Relaxed point defects in SrDy3Si4 (P21/m)

Each is one defect in a periodic cell, named by the atoms that it adds and removes. Nearby atoms may have rearranged, and its site needn't be the most stable one. Unless it was free, the lattice is the bulk crystal's, which may come from another functional.

One Sr vacancy (Dy24Si32Sr7), relaxed in r2SCAN+rVV10:
63
Lattice="2.1505 7.7085 -5.3168 4.301 0 -10.6335 -6.8761 0 -26.5848" pbc="T T T"
Si -0.14 6.738 -36.341
Sr -2.569 4.755 -35.711
Dy -0.134 6.739 -33.354
Si -2.277 0.964 -32.532
Si -2.282 4.829 -32.541
Si 1.975 6.742 -31.089
Si -2.29 2.898 -31.024
Si -2.283 6.765 -31.049
Sr -4.7 0.964 -30.378
Dy -0.131 4.83 -30.366
Sr -4.719 4.881 -30.394
Dy 1.942 6.742 -28.071
Dy -2.317 6.762 -28.052
Dy -2.284 2.897 -28.038
Si -0.173 0.964 -27.375
Si -0.195 4.828 -27.374
Si -4.389 0.964 -27.221
Si -4.433 4.806 -27.225
Si -0.175 2.893 -25.772
Si -0.193 6.746 -25.775
Si -4.433 2.87 -25.732
Dy -2.249 0.964 -25.061
Dy 1.931 4.821 -25.101
Dy -2.281 4.805 -25.05
Dy -0.208 2.893 -22.755
Dy -0.21 6.742 -22.756
Dy 4.019 6.752 -22.794
Dy -4.467 2.874 -22.736
Si -2.348 0.964 -22.068
Si -2.345 4.807 -22.057
Si 1.911 4.825 -22.085
Si -2.344 2.89 -20.458
Si 1.902 2.894 -20.482
Si 1.916 6.745 -20.485
Dy -0.222 0.964 -19.785
Dy -0.219 4.815 -19.784
Dy 4.03 4.811 -19.808
Dy -4.435 0.964 -19.733
Dy 1.868 2.884 -17.477
Dy 1.84 6.734 -17.493
Dy -2.361 2.893 -17.44
Si -0.236 0.964 -16.771
Si -0.24 4.811 -16.769
Si 4.032 4.808 -16.82
Si 4.037 2.894 -15.274
Si 3.958 6.745 -15.339
Si -0.234 2.891 -15.168
Si -0.249 6.742 -15.165
Dy -2.364 0.964 -14.47
Dy 1.883 0.964 -14.491
Dy 1.879 4.825 -14.492
Dy -0.311 2.901 -12.176
Sr 4.346 6.798 -12.207
Sr 4.28 2.814 -12.015
Si -2.404 0.964 -11.452
Si 1.793 0.964 -11.515
Si 1.881 4.827 -11.503
Si 1.808 2.89 -10.022
Si 1.887 6.742 -9.957
Dy -0.311 0.964 -9.188
Sr 2.196 2.838 -6.89
Sr 2.13 6.821 -6.698
Si -0.255 0.964 -6.176

One Dy vacancy (Dy23Si32Sr8), relaxed in r2SCAN+rVV10:
63
Lattice="2.1505 7.7085 -5.3168 4.301 0 -10.6335 -6.8761 0 -26.5848" pbc="T T T"
Si -0.127 6.739 -36.36
Sr -2.548 0.964 -35.706
Sr -2.55 4.828 -35.711
Dy -0.147 6.744 -33.362
Si -2.283 0.964 -32.566
Si -2.303 4.831 -32.57
Si 1.966 6.743 -31.088
Si -2.278 2.896 -31.044
Si -2.293 6.746 -31.044
Sr -4.669 0.964 -30.417
Sr -4.7 4.808 -30.394
Dy -0.139 4.821 -30.378
Dy 1.941 6.75 -28.066
Dy -2.298 2.891 -28.045
Dy -2.299 6.74 -28.046
Si -0.194 0.964 -27.377
Si -0.183 4.818 -27.371
Si -4.463 0.964 -27.26
Si -4.453 4.805 -27.253
Si -0.185 2.893 -25.771
Si -0.179 6.743 -25.769
Si -4.444 2.889 -25.727
Dy -2.293 0.964 -25.063
Dy -2.29 4.815 -25.061
Dy 1.946 4.814 -25.095
Dy -0.207 6.746 -22.755
Dy -4.449 2.895 -22.729
Dy -0.21 2.886 -22.75
Dy 4.02 6.773 -22.734
Si -2.335 0.964 -22.056
Si -2.333 4.817 -22.054
Si 1.916 4.815 -22.086
Si -2.33 2.892 -20.452
Si 1.917 2.897 -20.475
Si 1.946 6.763 -20.506
Dy -0.208 0.964 -19.768
Dy -0.205 4.822 -19.778
Dy 4.023 4.804 -19.818
Dy -4.437 0.964 -19.744
Dy 1.883 6.775 -17.502
Dy -2.357 2.89 -17.438
Dy 1.87 2.862 -17.417
Si -0.255 0.964 -16.761
Si -0.234 4.821 -16.769
Si 4.026 4.828 -16.823
Si 4.007 2.919 -15.338
Si 3.994 6.723 -15.269
Si -0.205 2.872 -15.189
Si -0.233 6.738 -15.158
Dy -2.394 0.964 -14.462
Dy 1.873 4.831 -14.501
Sr 4.235 2.839 -12.181
Dy -0.268 2.861 -12.185
Sr 4.293 6.733 -12.14
Si 1.875 4.807 -11.506
Si -2.379 0.964 -11.449
Si 1.865 0.964 -11.355
Si 1.844 2.912 -9.952
Si 1.856 6.717 -10.021
Dy -0.297 0.964 -9.143
Sr 2.084 6.797 -6.864
Sr 2.143 2.903 -6.823
Si -0.249 0.964 -6.17

One Si vacancy (Dy24Si31Sr8), relaxed in r2SCAN+rVV10:
63
Lattice="2.1505 7.7085 -5.3168 4.301 0 -10.6335 -6.8761 0 -26.5848" pbc="T T T"
Si -0.11 6.691 -36.424
Sr -2.535 4.837 -35.722
Sr -2.553 0.964 -35.617
Dy -0.142 6.745 -33.378
Si -2.282 4.875 -32.544
Si -2.26 2.945 -31.107
Si 1.961 6.751 -31.089
Si -2.302 6.787 -31.041
Sr -4.633 0.964 -30.441
Sr -4.685 4.799 -30.405
Dy -0.153 4.838 -30.372
Dy -2.292 2.891 -28.062
Dy 1.934 6.752 -28.065
Dy -2.296 6.683 -28.028
Si -0.187 0.964 -27.387
Si -0.18 4.811 -27.371
Si -4.449 0.964 -27.233
Si -4.433 4.76 -27.228
Si -0.189 2.884 -25.772
Si -0.193 6.746 -25.764
Si -4.452 2.849 -25.724
Dy -2.304 4.798 -25.056
Dy 1.932 4.82 -25.098
Dy -2.293 0.964 -25.049
Dy -0.212 6.746 -22.759
Dy 4.024 6.746 -22.788
Dy -0.217 2.884 -22.748
Dy -4.447 2.953 -22.711
Si -2.389 0.964 -22.059
Si -2.331 4.824 -22.054
Si 1.91 4.818 -22.085
Si 1.913 2.89 -20.478
Si 1.909 6.746 -20.48
Si -2.344 2.889 -20.447
Dy -4.502 0.964 -19.795
Dy -0.219 0.964 -19.78
Dy -0.219 4.815 -19.781
Dy 4.024 4.824 -19.811
Dy 1.874 2.889 -17.472
Dy 1.864 6.745 -17.472
Dy -2.362 2.89 -17.442
Si -0.238 0.964 -16.767
Si -0.241 4.818 -16.768
Si 4.02 4.825 -16.817
Si 4.029 2.887 -15.288
Si 4.027 6.747 -15.28
Si -0.241 2.89 -15.164
Si -0.238 6.745 -15.161
Dy -2.367 0.964 -14.465
Dy 1.878 0.964 -14.492
Dy 1.873 4.812 -14.494
Dy -0.286 2.891 -12.155
Sr 4.276 2.873 -12.138
Sr 4.266 6.688 -12.144
Si 1.865 0.964 -11.483
Si 1.869 4.81 -11.501
Si -2.395 0.964 -11.447
Si 1.877 2.889 -9.963
Si 1.878 6.748 -9.972
Dy -0.266 0.964 -9.168
Sr 2.115 2.948 -6.828
Sr 2.126 6.763 -6.821
Si -0.247 0.964 -6.189
